Relaxed crystal structures

BiP2O6 (Ccce), relaxed in r2SCAN+rVV10:
{"group": "Ccce", "origin": 1, "cell": {"a": 10.227, "b": 10.707, "c": 10.225}, "sites": [["Bi", "8f", 0, 0.1425, 0], ["P", "8e", 0.2955, 0, 0], ["P", "8g", 0, 0, 0.2956], ["O", "16i", 0.2217, 0.1087, 0.0539], ["O", "16i", -0.0542, 0.1087, 0.2219], ["O", "16i", 0.3929, -0.0563, 0.1071]]}

Na12Bi4O11 (Cm), relaxed in r2SCAN+rVV10:
{"group": "Cm", "cell": {"a": 9.43, "b": 13.586, "c": 8.284, "beta": 124.97}, "sites": [["Bi", "2a", 0.295, 0, 0.285], ["Bi", "2a", 0.0003, 0, 0.7147], ["Bi", "4b", 0.8645, 0.1412, -0.0055], ["Na", "2a", 0.745, 0, 0.2416], ["Na", "2a", 0.4837, 0, 0.7513], ["Na", "4b", 0.3996, 0.1279, -0.0164], ["Na", "4b", 0.4888, 0.2384, 0.7197], ["Na", "4b", 0.1214, 0.3513, 0.4829], ["Na", "4b", 0.6448, 0.3662, 0.5148], ["Na", "4b", 0.7675, 0.2384, 0.2759], ["O", "2a", 0.235, 0, 0.7482], ["O", "4b", 0.6498, 0.1267, 0.0019], ["O", "4b", 0.3835, 0.1163, 0.4902], ["O", "4b", 0.989, 0.2434, 0.2208], ["O", "4b", 0.7609, 0.2449, 0.7679], ["O", "4b", 0.8849, 0.1122, 0.5094]]}

Na11Bi5O11 (Cm), relaxed in r2SCAN+rVV10:
{"group": "Cm", "cell": {"a": 9.591, "b": 13.529, "c": 8.411, "beta": 125.84}, "sites": [["Bi", "2a", 0.295, 0, 0.285], ["Bi", "2a", -0.021, 0, 0.7211], ["Bi", "4b", 0.8496, 0.1398, -0.0052], ["Bi", "2a", 0.7311, 0, 0.2262], ["Na", "2a", 0.4479, 0, 0.7347], ["Na", "4b", 0.3786, 0.128, -0.0191], ["Na", "4b", 0.4674, 0.2372, 0.7139], ["Na", "4b", 0.1023, 0.3518, 0.4827], ["Na", "4b", 0.6167, 0.3681, 0.5085], ["Na", "4b", 0.7427, 0.2443, 0.2703], ["O", "2a", 0.2104, 0, 0.755], ["O", "4b", 0.6246, 0.131, -0.0111], ["O", "4b", 0.3471, 0.1167, 0.4798], ["O", "4b", 0.9632, 0.2451, 0.2162], ["O", "4b", 0.7427, 0.2434, 0.7651], ["O", "4b", 0.8665, 0.1157, 0.514]]}

K23Bi9O24 (Cm), relaxed in r2SCAN+rVV10:
{"group": "Cm", "cell": {"a": 10.738, "b": 14.84, "c": 18.431, "beta": 126.03}, "sites": [["Bi", "2a", 0.77, 0, 0.12], ["Bi", "2a", 0.2604, 0, 0.1575], ["Bi", "2a", 0.2938, 0, 0.6534], ["Bi", "2a", -0.0172, 0, 0.3545], ["Bi", "2a", 0.0055, 0, 0.8626], ["Bi", "4b", 0.8668, 0.1463, 0.0091], ["Bi", "4b", 0.8454, 0.1447, 0.5057], ["K", "2a", 0.7244, 0, 0.6303], ["K", "2a", 0.4779, 0, 0.3882], ["K", "2a", 0.475, 0, 0.8841], ["K", "4b", 0.3989, 0.1143, 0.0118], ["K", "4b", 0.3907, 0.1224, 0.5061], ["K", "4b", 0.4772, 0.2423, 0.3685], ["K", "4b", 0.4907, 0.2396, 0.8736], ["K", "4b", 0.1023, 0.3725, 0.2398], ["K", "4b", 0.1213, 0.363, 0.7502], ["K", "4b", 0.6285, 0.3625, 0.2646], ["K", "4b", 0.6345, 0.3622, 0.7649], ["K", "4b", 0.7573, 0.2438, 0.1422], ["K", "4b", 0.7558, 0.242, 0.6438], ["O", "2a", 0.4133, 0, 0.1262], ["O", "2a", 0.4714, 0, 0.639], ["O", "2a", 0.1952, 0, 0.3785], ["O", "2a", 0.2074, 0, 0.8721], ["O", "4b", 0.6746, 0.1221, 0.0115], ["O", "4b", 0.6542, 0.132, 0.507], ["O", "4b", 0.3591, 0.107, 0.2483], ["O", "4b", 0.3685, 0.1055, 0.7438], ["O", "4b", 0.976, 0.2383, 0.1124], ["O", "4b", 0.9691, 0.2357, 0.6107], ["O", "4b", 0.7552, 0.2336, 0.3992], ["O", "4b", 0.7665, 0.2385, 0.9037], ["O", "4b", 0.8783, 0.1029, 0.2596], ["O", "4b", 0.8955, 0.1063, 0.7729]]}

K11Bi5O11 (Cm), relaxed in r2SCAN+rVV10:
{"group": "Cm", "cell": {"a": 10.767, "b": 14.674, "c": 9.169, "beta": 125.94}, "sites": [["Bi", "2a", 0.755, 0, 0.232], ["Bi", "2a", 0.2694, 0, 0.2984], ["Bi", "2a", 0.985, 0, 0.7046], ["Bi", "4b", 0.8538, 0.1405, 0.0034], ["K", "2a", 0.4667, 0, 0.7561], ["K", "4b", 0.3881, 0.1213, -0.0007], ["K", "4b", 0.4832, 0.2412, 0.7304], ["K", "4b", 0.107, 0.3654, 0.4776], ["K", "4b", 0.6237, 0.371, 0.5014], ["K", "4b", 0.7509, 0.2454, 0.2716], ["O", "2a", 0.1936, 0, 0.7445], ["O", "4b", 0.6612, 0.1226, 0.0124], ["O", "4b", 0.3696, 0.1099, 0.4873], ["O", "4b", 0.9662, 0.236, 0.2072], ["O", "4b", 0.7589, 0.233, 0.7897], ["O", "4b", 0.8776, 0.1041, 0.5142]]}

Rb11Bi5O12 (Cm), relaxed in r2SCAN+rVV10:
{"group": "Cm", "cell": {"a": 11.405, "b": 15.171, "c": 9.673, "beta": 126.96}, "sites": [["Bi", "2a", 0.77, 0, 0.24], ["Bi", "2a", 0.2651, 0, 0.3276], ["Bi", "2a", 0.9761, 0, 0.6994], ["Bi", "4b", 0.8621, 0.143, 0.0236], ["Rb", "2a", 0.4697, 0, 0.7842], ["Rb", "4b", 0.3871, 0.1141, 0.0264], ["Rb", "4b", 0.4871, 0.2415, 0.7532], ["Rb", "4b", 0.1062, 0.3738, 0.4893], ["Rb", "4b", 0.6269, 0.3611, 0.5318], ["Rb", "4b", 0.7506, 0.2443, 0.2827], ["O", "2a", 0.4033, 0, 0.2602], ["O", "2a", 0.1783, 0, 0.75], ["O", "4b", 0.6837, 0.1174, 0.0327], ["O", "4b", 0.3611, 0.1048, 0.5022], ["O", "4b", 0.9668, 0.2349, 0.2195], ["O", "4b", 0.7619, 0.23, 0.8158], ["O", "4b", 0.8767, 0.1017, 0.5189]]}

K11Bi5O12 (Cm), relaxed in r2SCAN+rVV10:
{"group": "Cm", "cell": {"a": 10.873, "b": 14.691, "c": 9.276, "beta": 126.86}, "sites": [["Bi", "2a", 0.77, 0, 0.24], ["Bi", "2a", 0.2629, 0, 0.3138], ["Bi", "2a", 0.9929, 0, 0.711], ["Bi", "4b", 0.862, 0.1444, 0.0132], ["K", "2a", 0.4712, 0, 0.7726], ["K", "4b", 0.3964, 0.1149, 0.0204], ["K", "4b", 0.4861, 0.2402, 0.7418], ["K", "4b", 0.1062, 0.3726, 0.48], ["K", "4b", 0.6296, 0.3613, 0.5257], ["K", "4b", 0.7574, 0.2442, 0.2816], ["O", "2a", 0.4125, 0, 0.2506], ["O", "2a", 0.1978, 0, 0.7462], ["O", "4b", 0.6734, 0.1224, 0.0214], ["O", "4b", 0.3629, 0.1078, 0.4965], ["O", "4b", 0.9749, 0.2379, 0.2199], ["O", "4b", 0.7606, 0.2358, 0.7994], ["O", "4b", 0.882, 0.1043, 0.5213]]}

K15Bi17O32 (C2), relaxed in r2SCAN+rVV10:
{"group": "C2", "cell": {"a": 15.598, "b": 15.579, "c": 11.922, "beta": 125.19}, "sites": [["Bi", "2a", 0, 0.33, 0], ["Bi", "2a", 0, 0.059, 0], ["Bi", "2a", 0, 0.5628, 0], ["Bi", "2b", 0, 0.0587, 0.5], ["Bi", "2b", 0, 0.5575, 0.5], ["Bi", "4c", 0.2429, 0.304, -0.0027], ["Bi", "4c", 0.2505, 0.3093, 0.5072], ["Bi", "4c", -0.0006, 0.9497, 0.249], ["Bi", "4c", 0.0087, 0.4478, 0.2588], ["Bi", "4c", 0.2506, 0.1966, 0.2477], ["Bi", "4c", 0.2498, 0.1985, 0.7531], ["K", "2a", 0, 0.8214, 0], ["K", "2b", 0, 0.3169, 0.5], ["K", "2b", 0, 0.8188, 0.5], ["K", "4c", 0.2449, 0.5597, 0.0018], ["K", "4c", 0.2516, 0.5706, 0.502], ["K", "4c", -0.0002, 0.1887, 0.2455], ["K", "4c", -0.0011, 0.6901, 0.2482], ["K", "4c", 0.2532, 0.438, 0.2546], ["K", "4c", 0.2498, 0.4394, 0.7555], ["O", "4c", 0.0951, 0.9713, 0.9856], ["O", "4c", 0.0868, 0.4627, 0.9916], ["O", "4c", 0.3461, 0.2247, 0.9811], ["O", "4c", 0.8316, 0.1994, 0.9828], ["O", "4c", 0.0956, 0.9717, 0.4862], ["O", "4c", 0.0989, 0.4711, 0.4936], ["O", "4c", 0.3424, 0.2246, 0.4867], ["O", "4c", 0.8476, 0.221, 0.4906], ["O", "4c", 0.0961, 0.0361, 0.2364], ["O", "4c", 0.0955, 0.5397, 0.2368], ["O", "4c", 0.3457, 0.2844, 0.2356], ["O", "4c", 0.849, 0.2841, 0.2386], ["O", "4c", 0.0962, 0.0362, 0.7365], ["O", "4c", 0.0927, 0.5338, 0.7374], ["O", "4c", 0.3413, 0.2897, 0.732], ["O", "4c", 0.855, 0.2881, 0.7689]]}

K11Bi5O12 (Cm), relaxed in r2SCAN+rVV10:
{"group": "Cm", "cell": {"a": 10.794, "b": 14.743, "c": 9.108, "beta": 125.69}, "sites": [["Bi", "2a", 0.765, 0, 0.25], ["Bi", "2a", 0.2281, 0, 0.3095], ["Bi", "2a", 0.9769, 0, 0.7114], ["Bi", "4b", 0.8592, 0.144, 0.0114], ["K", "2a", 0.4599, 0, 0.7729], ["K", "4b", 0.3655, 0.117, 0.0131], ["K", "4b", 0.479, 0.2372, 0.7402], ["K", "4b", 0.0907, 0.3766, 0.4689], ["K", "4b", 0.6247, 0.3598, 0.5276], ["K", "4b", 0.7454, 0.2435, 0.2793], ["O", "2a", 0.5694, 0, 0.2278], ["O", "2a", 0.1823, 0, 0.7473], ["O", "4b", 0.674, 0.1172, 0.0277], ["O", "4b", 0.356, 0.1086, 0.4926], ["O", "4b", 0.9644, 0.2378, 0.2175], ["O", "4b", 0.7513, 0.2337, 0.7956], ["O", "4b", 0.8729, 0.104, 0.5184]]}

K11Bi5O12 (P1), relaxed in r2SCAN+rVV10:
{"group": "P1", "cell": {"a": 8.973, "b": 9.253, "c": 9.136, "alpha": 111.72, "beta": 108.55, "gamma": 107.68}, "sites": [["Bi", "1a", 0.7186, 0.7458, 0.2088], ["Bi", "1a", 0.6548, 0.9723, -0.0684], ["Bi", "1a", -0.0585, 0.6878, -0.0346], ["Bi", "1a", 0.1918, 0.2233, 0.27], ["Bi", "1a", 0.9015, 0.9517, 0.6746], ["K", "1a", 0.3964, 0.4344, 0.7294], ["K", "1a", 0.144, 0.4145, -0.0342], ["K", "1a", 0.4428, 0.2441, -0.0303], ["K", "1a", 0.138, 0.6858, 0.6518], ["K", "1a", 0.656, 0.2134, 0.6963], ["K", "1a", 0.6609, 0.4314, 0.4275], ["K", "1a", 0.4033, 0.6891, 0.4174], ["K", "1a", 0.1899, 0.9495, 0.4734], ["K", "1a", 0.9193, 0.225, 0.4774], ["K", "1a", 0.4469, -0.0365, 0.2371], ["K", "1a", -0.0782, 0.4452, 0.1973], ["O", "1a", 0.3504, 0.3707, 0.2073], ["O", "1a", 0.1142, 0.1462, 0.7039], ["O", "1a", 0.7253, 0.5231, -0.0231], ["O", "1a", 0.8548, 0.1369, -0.0942], ["O", "1a", 0.1858, 0.436, 0.4556], ["O", "1a", 0.3979, 0.2157, 0.4527], ["O", "1a", 0.6682, 0.1589, 0.1542], ["O", "1a", 0.146, 0.7045, 0.1667], ["O", "1a", 0.4392, 0.9522, 0.7378], ["O", "1a", 0.9315, 0.4964, 0.7452], ["O", "1a", 0.7038, 0.9502, 0.4787], ["O", "1a", 0.8683, 0.7107, 0.4178]]}
